Relaxed crystal structures

Fe6Co6Ni4H5 (R3m), relaxed in r2SCAN:
{"group": "R3m", "cell": {"a": 5.114, "c": 24.839}, "sites": [["Ni", "3a", 0, 0, 0], ["Co", "9b", 0.4995, 0.5005, 0.0007], ["H", "9b", 0.8324, 0.1676, 0.0419], ["Ni", "3a", 0, 0, 0.7518], ["Fe", "9b", 0.1677, 0.8323, 0.0874], ["H", "3a", 0, 0, 0.4637], ["Ni", "3a", 0, 0, 0.1704], ["Co", "9b", 0.5054, 0.4946, 0.1701], ["Ni", "3a", 0, 0, 0.585], ["Fe", "9b", 0.8321, 0.1679, 0.2508], ["H", "3a", 0, 0, 0.2956]]}
